Relaxed crystal structures

VSbO4 (Pbcn), relaxed in r2SCAN:
{"group": "Pbcn", "cell": {"a": 4.993, "b": 12.218, "c": 5.294}, "sites": [["Sb", "4c", 0, 0.0941, 0.25], ["V", "4c", 0, 0.3921, 0.25], ["O", "8d", 0.1364, 0.313, 0.0377], ["O", "8d", 0.23, 0.0323, 0.9144]]}

BiNbO4 (Pbcn), relaxed in r2SCAN:
{"group": "Pbcn", "cell": {"a": 5.198, "b": 12.673, "c": 5.165}, "sites": [["Bi", "4c", 0, 0.157, 0.25], ["Nb", "4c", 0, 0.4216, 0.25], ["O", "8d", 0.2135, 0.3171, 0.1016], ["O", "8d", 0.2849, 0.0423, 1.0518]]}

NbSbO4 (Pbcn), relaxed in r2SCAN:
{"group": "Pbcn", "cell": {"a": 5.221, "b": 12.069, "c": 5.313}, "sites": [["Sb", "4c", 0, 0.1019, 0.25], ["Nb", "4c", 0, 0.3931, 0.25], ["O", "8d", 0.1613, 0.3036, 0.0357], ["O", "8d", 0.2343, 0.026, 0.9432]]}

VAsO4 (Pbcn), relaxed in r2SCAN:
{"group": "Pbcn", "cell": {"a": 4.961, "b": 11.987, "c": 5.174}, "sites": [["As", "4c", 0, 0.0727, 0.25], ["V", "4c", 0, 0.3846, 0.25], ["O", "8d", 0.127, 0.3066, 0.0292], ["O", "8d", 0.2189, 0.0319, 0.9116]]}
